Relaxed structures: amorphous SiO2/HfO2 with an oxide layer of 75% Dy and 25% Te

Each slab has the added oxide between SiO2 below and HfO2 above. Learned potentials melted, quenched and relaxed it. DFT then relaxed only its middle, for up to 12 steps.

A slab (Dy6Hf24O109Si24Te2), relaxed in r2SCAN:
165
Lattice="10.5 0 0 0 10.5 0 0 0 30" pbc="T T F"
O 6.931 1.698 5.49
O 6.355 4.455 5.72
O 7.755 9.486 5.714
O 8.863 3.273 5.839
O 6.727 7.056 5.989
Si 7.271 3.165 6.134
O 9.401 7.14 6.077
Si 6.895 0.259 6.292
O 0.881 2.665 6.327
O 5.298 10.439 6.294
O 4.234 6.1 6.404
Si 8.002 7.991 6.376
Si 5.842 5.8 6.535
O 1.516 6.285 6.543
O 3.029 1.208 6.912
O 3.01 3.944 6.934
Si 10.006 3.238 6.976
Si 2.876 5.554 7.128
Si 10.464 6.344 7.083
Si 2.219 2.569 7.246
O 10.113 4.796 7.422
Si 4.367 0.51 7.497
O 7.133 3.147 7.747
O 7.339 0.576 7.85
O 8.03 8.326 7.96
O 6.109 5.636 8.122
O 9.803 2.257 8.295
O 5.075 1.674 8.4
O 10.271 7.116 8.507
O 4.183 9.731 8.459
Si 6.678 1.872 8.617
O 2.779 5.827 8.727
O 1.797 2.549 8.826
Si 8.895 7.682 9.165
Si 0.367 2.785 9.546
O 5.292 7.569 9.532
Si 6.277 6.285 9.579
O 7.857 6.606 9.841
Si 4.701 9.036 9.798
O 0.704 4.372 10.027
O 6.937 2.193 10.145
Si 2.052 5.314 10.117
O 9.309 8.791 10.252
O 5.861 9.851 10.551
O 3.322 8.994 10.689
O 5.73 5.309 10.764
O 1.707 6.743 10.84
O 10.498 1.951 10.857
O 3.178 4.615 11.11
Si 2.757 7.757 11.551
Si 6.411 2.103 11.686
Si 4.479 5.338 11.798
Si 9.183 8.931 11.862
O 4.844 2.022 11.996
O 4.044 6.901 12.012
Si 6.402 9.824 12.117
O 7.138 0.759 12.26
O 7.628 8.761 12.29
O 9.858 10.34 12.303
Si 10.483 1.337 12.386
O 7.197 3.331 12.432
O 9.978 7.674 12.52
O 2.023 8.431 12.819
Dy 3.574 0.617 13.069
O 1.439 1.402 13.051
O 5.146 9.594 13.057
O 9.537 2.356 13.321
O 4.895 4.982 13.356
Si 0.735 7.684 13.539
Si 8.009 2.986 13.779
O 1.16 6.232 14.103
Dy 0.255 4.179 14.521
O 8.602 4.313 14.54
Te 5.261 6.571 14.524
O 7.162 2.033 14.749
O 0.375 8.76 14.668
O 3.802 0.784 15.168
O 3.776 6.459 15.62
O 6.555 5.888 15.661
O 8.47 8.734 16.038
Si 10.008 9.068 16.007
O 10.259 5.52 16.2
O 10.419 0.157 16.342
Dy 5.593 1.562 16.319
O 0.766 3.04 16.273
Dy 2.201 1.422 16.516
Te 8.966 1.659 16.488
Hf 8.337 5.375 16.597
Dy 1.761 6.446 16.55
O 3.915 2.915 16.774
O 7.659 3.434 16.947
O 7.562 0.619 17.113
O 0.39 8.156 17.052
O 8.306 6.793 18.078
Dy 7.381 8.923 18.055
O 5.281 10.29 18.078
O 2.145 4.927 18.205
O 2.291 10.223 18.32
O 9.551 1.937 18.358
O 5.725 4.839 18.507
O 2.39 7.572 18.458
O 5.507 7.66 18.453
O 5.706 2.316 18.556
O 2.162 2.36 18.556
O 9.141 4.548 18.558
Hf 3.988 3.633 18.653
Hf 0.495 3.631 18.759
O 9.354 9.619 18.753
Hf 3.986 8.922 18.853
Hf 0.696 8.974 18.903
Hf 7.289 3.615 18.972
Hf 5.681 0.892 19.991
Hf 2.227 6.197 20.016
Hf 9.022 6.217 19.959
Hf 5.718 6.337 19.975
O 7.32 10.301 19.996
Hf 9.152 0.721 20.051
Hf 2.251 1.047 20.076
O 0.47 5.137 20.127
O 3.898 5.134 20.154
O 3.953 10.309 20.342
O 7.549 2.261 20.444
O 0.463 2.449 20.445
O 3.939 2.398 20.413
O 7.414 5.058 20.389
O 0.417 7.618 20.352
O 7.468 7.575 20.447
O 0.579 10.413 20.355
O 3.95 7.65 20.502
O 2.204 1.228 22.122
O 5.706 1.229 22.121
O 9.202 1.223 22.119
O 2.198 6.477 22.119
O 5.704 6.479 22.117
O 9.207 6.472 22.117
O 9.204 3.748 22.313
O 2.204 3.754 22.31
O 5.704 3.755 22.308
O 2.204 9.004 22.311
O 5.703 9.005 22.308
O 9.205 9 22.31
Hf 0.454 2.635 22.602
Hf 3.954 2.638 22.602
Hf 7.453 2.635 22.603
Hf 0.453 7.883 22.603
Hf 3.952 7.889 22.6
Hf 7.453 7.887 22.598
Hf 2.203 5.221 23.701
Hf 5.704 5.222 23.698
Hf 9.204 5.22 23.702
Hf 2.204 10.47 23.703
Hf 5.705 10.472 23.702
Hf 9.204 10.469 23.702
O 0.452 1.26 24.074
O 3.954 1.263 24.073
O 7.454 1.262 24.078
O 0.455 4.07 24.128
O 3.954 4.072 24.128
O 7.451 4.073 24.128
O 0.451 6.511 24.078
O 3.952 6.513 24.069
O 7.453 6.514 24.07
O 0.454 9.32 24.13
O 3.955 9.321 24.129
O 7.453 9.321 24.125

A slab (Dy6Hf24O109Si24Te2), relaxed in r2SCAN:
165
Lattice="10.5 0 0 0 10.5 0 0 0 30" pbc="T T F"
O 0.493 5.216 5.439
O 2.573 7.153 5.627
O 10.473 7.84 5.882
O 10.097 2.412 6.043
Si 1.056 6.641 6.065
O 5.292 7.533 6.147
O 3.752 9.564 6.179
O 7.954 8.522 6.292
Si 0.107 3.94 6.431
O 7.368 5.939 6.507
Si 3.743 7.962 6.479
O 5.491 1.182 6.646
Si 6.806 7.455 6.762
Si 9.496 8.738 6.834
O 10.063 10.273 6.769
O 2.925 1.389 6.918
Si 4.159 0.345 7.071
O 1.523 3.655 7.135
O 8.011 1.134 7.179
Si 9.605 1.288 7.151
O 6.892 3.44 7.299
O 9.396 4.462 7.369
Si 7.82 4.749 7.532
Si 6.64 1.864 7.577
O 1.114 6.364 7.657
Si 2.595 2.684 7.809
O 3.295 7.754 8.043
O 3.906 3.559 8.128
O 6.683 7.696 8.374
O 9.544 8.254 8.396
O 10.08 1.79 8.645
O 5.128 5.672 8.596
O 4.412 10.347 8.607
Si 2.109 6.927 8.789
O 6.284 1.548 9.142
O 7.615 5.301 9.051
O 2.072 2.208 9.245
Si 4.027 4.717 9.249
Si 6.416 6.373 9.259
O 2.723 5.619 9.527
Si 0.69 1.659 9.822
Si 5.322 0.454 9.869
O 1.061 7.555 9.851
Si 9.94 7.873 9.927
O 1.101 0.197 10.327
O 6.17 9.668 10.443
O 8.805 6.863 10.591
O 5.886 7.025 10.632
O 4.705 4.345 10.685
O 0.166 2.569 11.031
O 9.943 8.993 11.086
O 4.657 1.144 11.178
Si 5.958 8.431 11.422
Si 0.776 9.773 11.612
O 0.715 5.136 11.753
O 6.993 5.316 12.041
Si 7.999 6.598 12.004
Si 5.443 4.63 12.136
O 2.028 8.915 12.144
Si 0.665 3.506 12.224
O 4.643 8.527 12.343
O 7.244 8.074 12.434
Te 3.175 7.3 12.628
Si 5.203 1.554 12.715
O 5.639 3.144 12.735
O 0.227 0.193 12.826
O 6.511 0.628 12.993
O 1.925 3.128 13.099
Si 10.412 5.475 13.145
O 4.537 5.617 13.064
O 9.123 6.437 13.145
O 9.895 3.894 13.267
O 4.153 1.325 13.911
O 1 5.78 14.284
O 0.085 8.468 14.335
Dy 7.31 9.741 14.256
Si 0.138 10.047 14.31
O 3.19 7.642 14.445
O 9.264 0.094 15.038
Dy 2.287 3.971 15.052
O 1.333 0.15 15.255
O 5.639 9.373 15.525
Dy 3.586 0.388 15.727
Dy 1.182 7.408 15.812
O 0.241 3.466 15.875
Te 9.012 4.233 15.885
Dy 4.838 7.499 16.242
O 6.735 6.314 16.348
O 8.427 2.367 16.449
O 9.694 6.123 16.417
Dy 10.461 1.343 16.518
O 2.669 5.781 16.477
O 2.68 2.392 16.565
O 3.018 8.913 16.723
Hf 8.107 6.44 17.716
O 8.751 4.364 17.884
O 6.232 3.648 18.148
O 9.172 8.159 18.062
O 3.795 0.624 18.206
O 9.165 0.593 18.231
O 6.586 0.639 18.334
O 1.269 0.651 18.313
O 1.27 7.668 18.263
O 6.606 7.979 18.314
Hf 7.735 2.393 18.382
O 1.128 4.091 18.398
Hf 2.378 5.819 18.438
Hf 2.62 2.453 18.634
O 3.932 7.164 18.631
Hf 2.617 9.407 18.627
Hf 7.886 9.567 18.778
O 3.638 4.355 18.87
O 9.212 6.074 19.711
Hf 5.172 0.647 19.82
O 9.274 2.555 19.797
Hf 5.348 3.988 19.839
Hf 10.281 4.322 19.83
Hf 10.397 7.75 19.812
Hf 10.445 0.729 19.894
Hf 5.381 7.719 19.878
O 4.08 9.372 20.01
O 4.065 2.299 20.084
O 1.302 2.332 20.324
O 6.6 2.345 20.347
O 6.184 5.87 20.263
O 1.258 5.959 20.299
O 1.284 9.419 20.285
O 9.254 9.477 20.251
O 6.57 9.46 20.376
O 0.103 0.659 21.985
O 5.352 0.662 21.989
O 0.104 4.16 21.981
O 5.352 4.165 21.991
O 0.101 7.659 21.982
O 5.352 7.662 21.992
O 2.632 0.658 22.189
O 7.882 0.658 22.175
O 2.633 4.157 22.185
O 7.882 4.158 22.177
O 2.632 7.66 22.187
O 7.879 7.656 22.183
Hf 1.52 2.408 22.471
Hf 6.767 2.408 22.467
Hf 1.52 5.908 22.467
Hf 6.765 5.906 22.474
Hf 1.519 9.407 22.47
Hf 6.767 9.408 22.469
Hf 4.106 0.658 23.577
Hf 9.353 0.656 23.567
Hf 4.105 4.158 23.578
Hf 9.355 4.155 23.566
Hf 4.105 7.658 23.579
Hf 9.356 7.654 23.568
O 0.15 2.411 23.941
O 5.402 2.411 23.943
O 0.151 5.905 23.938
O 0.152 9.404 23.941
O 5.404 9.411 23.948
O 2.96 2.408 24.002
O 8.209 2.406 23.99
O 2.959 5.909 23.998
O 5.402 5.909 23.953
O 8.21 5.904 23.996
O 2.961 9.409 24.002
O 8.21 9.409 23.991

A slab (Dy6Hf24O109Si24Te2), relaxed in r2SCAN:
165
Lattice="10.5 0 0 0 10.5 0 0 0 29" pbc="T T F"
O 1.267 0.123 5.219
O 0.49 7.967 5.323
O 6.557 0.323 5.413
O 2.345 2.781 5.391
O 3.813 0.568 5.531
O 9.202 10.196 5.46
O 9.549 5.747 5.712
Si 2.338 1.19 5.848
O 5.148 8.707 5.82
Si 0.176 9.542 5.791
O 1.743 5.409 5.876
O 7.135 4.186 6.037
O 4.388 4.452 6.104
Si 0.481 6.482 6.109
O 7.004 6.656 6.133
Si 5.132 10.328 6.076
Si 2.765 4.144 6.246
Si 7.849 10.387 6.344
Si 8.097 5.47 6.412
Si 6.256 7.944 6.751
Si 5.749 4.013 6.927
O 7.51 8.94 7.015
O 1.971 1.234 7.432
O 0.181 9.492 7.405
O 5.652 2.505 7.481
O 7.8 0.941 7.606
O 5.297 0.058 7.702
O 0.517 6.892 7.683
O 2.685 3.723 7.816
O 8.501 5.274 7.988
O 5.387 7.601 8.082
Si 6.307 1.23 8.253
O 5.978 4.854 8.318
Si 0.326 8.301 8.473
Si 2.272 2.344 8.562
O 1.874 8.721 9.009
Si 7.35 5.171 9.128
O 0.864 2.982 9.208
Si 5.643 7.364 9.684
O 6.041 0.989 9.83
O 9.883 8.334 9.753
O 3.237 2.138 9.889
O 7.049 6.565 9.857
O 7.83 4.101 10.233
O 2.452 4.955 10.158
O 1.447 0.618 10.325
O 6.004 8.815 10.274
Si 2.202 9.676 10.251
Si 1.115 4.076 10.382
O 4.459 6.609 10.532
O 3.77 9.905 10.635
Si 5.408 10.225 10.742
O 10.308 4.917 10.815
Si 2.293 1.719 11.216
Si 3.632 5.344 11.259
Si 10.134 8.821 11.322
Si 8.852 4.419 11.458
O 1.345 8.969 11.463
O 1.476 3.073 11.682
O 4.609 4.117 11.708
O 9.27 10.052 11.713
O 6.011 0.111 12.187
Te 7.707 1.225 12.179
O 9.23 3.155 12.344
O 10.132 7.482 12.254
O 8.296 5.633 12.398
O 2.771 1.059 12.597
O 2.754 5.741 12.568
O 6.574 2.705 12.797
Dy 2.547 7.774 13.004
Si 5.266 3.6 13.159
Si 9.017 6.861 13.261
Dy 0.378 3.924 13.782
O 7.98 7.941 13.82
O 8.206 0.817 13.91
O 4.183 2.671 13.983
O 4.279 8.44 13.984
O 5.725 4.812 14.091
Si 2.963 1.594 14.186
O 9.706 6.04 14.514
O 1.65 2.424 14.689
O 1.754 8.133 14.908
O 3.246 0.335 15.152
O 9.322 3.343 15.227
O 1.631 5.157 15.208
Dy 7.579 4.988 15.271
Hf 7.757 8.637 15.723
Hf 3.522 8.867 15.676
Hf 8.119 1.642 15.759
O 6.713 3.081 16.002
Te 3.366 4.889 15.977
O 6.786 6.917 16.041
O 6.858 10.407 16.021
O 3.834 6.66 16.279
Dy 0.586 6.934 16.391
O 9.636 8.638 16.369
O 9.803 1.262 16.719
Dy 0.468 3.158 16.984
O 10.025 5.174 17.301
O 4.859 8.788 17.255
O 2.039 8.576 17.465
O 2.293 4.785 17.598
Dy 0.518 10.238 17.625
O 1.839 1.538 17.74
O 7.381 5.07 17.684
O 7.45 1.514 17.851
Hf 5.935 6.834 17.934
O 7.282 8.62 17.875
Hf 6.183 3.282 17.95
Hf 5.912 10.402 18.032
O 4.794 1.803 18.105
O 4.862 4.806 18.12
Hf 8.973 5.175 18.934
O 9.71 3.173 18.954
O 9.641 7.067 19.015
Hf 3.068 1.408 19.239
O 4.334 7 19.179
Hf 3.022 8.531 19.233
O 9.479 10.281 19.171
O 4.243 10.172 19.276
Hf 3.213 5.216 19.394
Hf 8.59 1.588 19.505
Hf 8.464 8.525 19.497
O 7.123 3.212 19.737
O 1.902 6.742 19.726
O 7.069 6.828 19.677
O 1.736 10.238 19.678
O 2.57 3.308 19.814
O 6.99 10.344 19.764
O 5.213 1.545 21.317
O 10.466 1.539 21.312
O 5.21 5.039 21.303
O 10.458 5.043 21.316
O 5.213 8.534 21.311
O 10.459 8.533 21.318
O 2.49 1.537 21.511
O 7.739 1.541 21.506
O 2.484 5.038 21.504
O 7.737 5.041 21.515
O 2.487 8.537 21.506
O 7.738 8.542 21.519
Hf 1.374 3.288 21.795
Hf 6.623 3.291 21.796
Hf 1.369 6.788 21.8
Hf 6.625 6.79 21.796
Hf 1.375 10.287 21.797
Hf 6.626 10.291 21.801
Hf 3.958 1.538 22.9
Hf 9.21 1.541 22.895
Hf 3.96 5.038 22.887
Hf 9.208 5.04 22.903
Hf 3.959 8.535 22.893
Hf 9.21 8.539 22.905
O 0.003 3.291 23.268
O 2.812 3.289 23.321
O 5.253 3.295 23.268
O 8.061 3.288 23.325
O 0.002 6.79 23.278
O 2.812 6.788 23.32
O 5.252 6.785 23.264
O 8.06 6.791 23.33
O 0.003 10.29 23.268
O 2.812 10.286 23.324
O 5.252 10.287 23.269
O 8.063 10.297 23.329

A slab (Dy6Hf24O109Si24Te2), relaxed in r2SCAN:
165
Lattice="10.5 0 0 0 10.5 0 0 0 30" pbc="T T F"
O 7.506 3.908 5.41
O 5.923 6.235 5.6
O 10.264 2.8 5.687
Si 8.931 3.667 6.196
O 4.933 3.802 6.243
Si 6.281 4.722 6.171
O 3.517 6.931 6.229
O 5.306 8.948 6.242
O 1.143 0.468 6.317
O 2.437 2.69 6.324
O 4.754 1.205 6.535
O 9.44 5.187 6.506
Si 5.055 7.336 6.465
Si 0.943 2.064 6.603
O 1.452 8.335 6.724
Si 3.985 2.627 6.872
O 1.377 5.684 7.048
Si 2.263 7.018 7.232
Si 4.836 10.209 7.2
Si 1.723 9.815 7.302
O 8.547 2.899 7.579
O 3.308 9.922 7.627
O 6.855 5.044 7.66
Si 10.419 5.594 7.727
O 5.298 7.05 8.052
O 0.447 2.175 8.172
O 3.798 2.827 8.477
O 10.167 6.987 8.504
O 5.816 10.239 8.506
Si 6.586 6.3 8.645
O 7.691 7.498 8.71
O 1.031 9.946 8.724
Si 9.658 3 8.757
O 2.628 7.058 8.812
O 10.247 4.505 8.909
Si 9.067 7.488 9.6
Si 3.769 2.568 10.049
O 6.141 5.67 10.025
O 9.319 2.275 10.148
Si 5.471 10.412 10.105
O 9.658 8.87 10.215
Si 0.681 9.521 10.236
O 4.519 1.182 10.289
Si 2.364 6.964 10.411
O 2.25 2.426 10.541
O 7.005 3.222 10.523
O 8.683 6.508 10.85
O 1.716 8.429 10.821
O 4.718 9.155 10.753
O 4.497 3.759 10.923
O 1.387 5.832 10.949
Si 5.973 4.398 10.968
O 6.739 0.201 11.102
O 3.857 6.793 11.067
O 0.73 0.304 11.238
Si 8.377 2.841 11.311
Si 1.574 1.599 11.773
Si 4.749 7.922 11.811
O 9.087 4.205 11.887
Si 8.216 5.599 12.106
O 6.695 4.986 12.326
O 6.248 7.636 12.305
Si 6.807 0.813 12.61
O 8.037 1.881 12.55
O 0.761 2.644 12.649
O 2.823 1.012 12.666
Dy 0.781 4.793 12.72
O 5.423 1.578 13.086
O 3.887 8.197 13.191
O 8.854 6.225 13.441
O 2.7 5.721 13.528
Si 3.928 1.431 13.75
O 7.19 10.239 13.759
Dy 7.416 8.019 14.039
Si 3.028 7.196 14.104
O 1.566 7.969 14.357
O 3.401 2.649 14.726
O 3.996 0.249 14.871
Te 0.427 9.31 14.946
O 0.609 4.901 14.995
O 9.595 8.117 15.387
O 5.749 8.739 15.447
Dy 2.765 4.62 15.546
O 7.214 6.505 15.571
O 3.607 6.835 15.573
Dy 9.254 5.681 15.697
Te 6.073 0.026 15.796
Dy 2.817 1.18 16.548
O 1.258 9.849 16.606
Dy 5.521 6.838 16.682
O 7.716 9.859 16.737
O 4.609 4.712 16.933
O 8.373 4.18 17.025
O 4.674 0.072 17.251
O 1.91 3.3 17.284
O 9.952 8.132 18.47
O 6.102 8.275 18.497
Hf 8.185 9.421 18.589
O 9.859 0.189 18.735
O 2.601 0.517 18.69
O 2.835 5.747 18.725
O 6.408 5.756 18.681
Hf 7.98 4.362 18.845
Hf 4.657 4.53 18.849
O 10.02 5.27 18.812
O 2.96 8.482 18.755
Hf 1.082 9.395 18.849
Hf 1.386 4.299 18.93
O 6.575 0.204 19.009
Hf 4.664 9.658 19.064
O 6.117 3.183 19.217
O 3.295 3.302 19.667
O 8.436 2.677 19.909
O 0.881 2.705 20.075
Hf 9.896 6.825 20.182
O 8.13 8.067 20.219
Hf 9.883 1.378 20.34
Hf 2.681 1.595 20.345
Hf 6.627 1.598 20.324
Hf 2.898 7.037 20.298
Hf 6.368 7.053 20.283
O 1.081 8.058 20.404
O 4.601 0.638 20.638
O 4.674 8.226 20.63
O 4.665 5.641 20.699
O 8.138 5.57 20.711
O 1.123 0.193 20.765
O 1.216 5.557 20.771
O 8.2 0.305 20.872
O 2.901 1.492 22.43
O 6.402 1.496 22.43
O 9.902 1.491 22.431
O 2.9 6.74 22.414
O 6.398 6.744 22.413
O 9.904 6.74 22.417
O 2.901 4.21 22.614
O 6.403 4.215 22.617
O 9.905 4.211 22.613
O 2.901 9.465 22.621
O 6.403 9.469 22.625
O 9.901 9.465 22.621
Hf 1.151 0.079 22.913
Hf 4.652 0.079 22.912
Hf 8.153 0.081 22.914
Hf 1.154 5.327 22.896
Hf 4.651 5.326 22.895
Hf 8.155 5.327 22.893
Hf 2.902 2.742 24.012
Hf 6.403 2.745 24.012
Hf 9.904 2.745 24.011
Hf 2.9 7.986 24.003
Hf 6.401 7.987 24.003
Hf 9.901 7.989 24.004
O 1.155 1.446 24.389
O 4.653 1.445 24.387
O 8.153 1.447 24.389
O 1.152 3.889 24.43
O 4.651 3.888 24.428
O 8.155 3.89 24.427
O 1.155 6.691 24.373
O 4.65 6.69 24.371
O 8.15 6.692 24.367
O 1.149 9.133 24.434
O 4.65 9.131 24.432
O 8.152 9.133 24.436

A slab (Dy6Hf24O109Si24Te2), relaxed in r2SCAN:
165
Lattice="10.5 0 0 0 10.5 0 0 0 29" pbc="T T F"
O 0.204 5.249 5.09
O 2.096 7.242 5.223
O 9.776 2.42 5.345
O 10 7.893 5.446
O 7.37 8.236 5.428
O 7.091 1.838 5.491
O 4.869 7.239 5.559
O 8.949 10.359 5.554
Si 0.604 6.722 5.711
Si 10.411 3.842 5.927
Si 8.625 1.405 5.977
Si 8.78 8.806 6.027
O 4.255 3.054 6.095
Si 3.409 7.758 6.068
O 3.461 9.398 6.093
Si 6.324 7.329 6.281
Si 5.748 2.313 6.378
O 1.421 3.504 6.51
O 7.015 5.874 6.47
O 9.135 4.276 6.84
O 5.224 0.851 6.899
Si 2.862 2.906 7.017
Si 3.783 0.12 7.124
O 2.651 1.291 7.086
O 6.499 3.457 7.25
Si 7.624 4.631 7.294
O 0.657 6.54 7.328
O 3.221 7.095 7.546
O 8.755 1.414 7.62
O 6.136 8.044 7.745
O 8.639 8.682 7.676
Si 1.826 6.92 8.37
O 3.176 3.6 8.475
Si 7.291 8.768 8.635
O 3.758 9.966 8.585
Si 7.774 1.326 8.942
O 7.843 4.937 8.858
O 7.026 10.352 8.883
O 1.264 8.146 9.23
O 6.512 2.339 9.282
O 2.072 5.754 9.466
Si 7.538 3.555 9.833
Si 3.056 4.53 9.76
O 8.722 2.367 9.941
O 7.735 8.061 10.004
O 4.553 4.896 10.244
Si 3.598 10.413 10.158
O 3.302 1.501 10.335
Si 1.108 8.611 10.787
O 2.259 9.783 10.866
O 4.986 10.117 10.912
O 2.323 3.781 11.043
O 10.046 9.164 10.959
O 6.922 4.103 11.202
Si 8.54 8.533 11.36
Si 3.159 2.462 11.625
Si 5.365 4.351 11.565
O 1.49 7.523 11.903
O 7.534 9.721 11.97
O 4.619 2.993 12.057
O 5.617 8 12.09
Si 5.866 9.612 12.2
O 8.806 7.307 12.341
O 5.302 5.434 12.703
Dy 0.725 5.531 12.681
Te 0.489 1.092 12.786
O 2.315 1.81 12.842
Si 5.439 6.931 13.27
O 9.438 4.865 13.559
O 5.378 10.308 13.552
O 0.976 10.066 13.658
O 4.029 7.216 14.033
O 10.116 1.906 14.188
O 1.672 4.286 14.157
Dy 2.03 8.259 14.216
O 0.413 6.878 14.342
O 6.649 6.955 14.347
Hf 8.796 6.671 14.351
O 4.155 3.277 15.007
Te 8.076 10.233 15.143
O 8.988 8.629 15.168
Si 2.673 3.881 15.372
Dy 10.128 3.738 15.453
Dy 4.801 0.243 15.726
O 6.521 9.407 15.892
O 8.722 5.489 15.982
O 3.166 9.038 15.985
O 6.219 2.134 16.13
O 1.869 2.68 16.125
Dy 4.818 6.799 16.097
O 5.884 4.922 16.169
O 2.899 5.282 16.244
Si 5.255 3.447 16.254
O 8.628 0.365 16.845
O 9.169 3.352 17.458
O 4.25 3.287 17.58
O 3.704 0.454 17.695
Hf 7.813 5.521 17.786
O 6.301 7.079 17.787
O 1.204 0.298 17.929
O 3.697 7.274 17.919
O 8.886 7.25 17.936
O 1.163 7.397 17.903
Hf 2.51 9.099 18.033
O 6.302 0.345 18.061
Hf 2.406 2.044 18.145
Hf 7.578 1.97 18.072
Dy 7.553 8.96 18.067
O 6.739 3.771 18.24
O 1.313 3.905 18.168
Hf 2.306 5.711 18.268
O 9.097 1.787 19.426
Hf 10.211 3.635 19.374
O 9.122 5.307 19.38
Hf 10.24 7.327 19.408
Hf 10.443 0.218 19.53
Hf 4.944 0.364 19.507
Hf 5.144 3.76 19.512
O 3.841 5.363 19.505
Hf 5.089 7.223 19.505
O 3.853 9.118 19.529
O 9.184 9.207 19.486
O 3.794 2.088 19.705
O 1.139 2.018 19.889
O 6.388 2.001 19.941
O 1.096 5.702 19.935
O 6.34 8.895 19.92
O 1.19 9.016 19.903
O 6.333 5.584 19.96
O 5.215 0.272 21.59
O 10.467 0.273 21.589
O 5.215 3.772 21.592
O 10.466 3.771 21.587
O 5.216 7.271 21.588
O 10.465 7.277 21.588
O 2.495 0.276 21.783
O 7.744 0.269 21.789
O 2.494 3.775 21.785
O 7.742 3.768 21.785
O 2.493 7.277 21.781
O 7.743 7.273 21.787
Hf 1.38 2.025 22.072
Hf 6.629 2.019 22.075
Hf 1.38 5.527 22.069
Hf 6.63 5.521 22.074
Hf 1.377 9.026 22.07
Hf 6.629 9.022 22.075
Hf 3.963 0.273 23.175
Hf 9.217 0.271 23.177
Hf 3.966 3.774 23.177
Hf 9.217 3.77 23.172
Hf 3.963 7.275 23.172
Hf 9.216 7.274 23.175
O 0.011 2.025 23.545
O 5.26 2.022 23.549
O 0.012 5.526 23.542
O 5.262 5.526 23.548
O 0.007 9.026 23.544
O 5.254 9.022 23.542
O 2.818 2.026 23.601
O 8.07 2.022 23.602
O 2.82 5.526 23.596
O 8.072 5.521 23.597
O 2.813 9.026 23.599
O 8.065 9.022 23.608
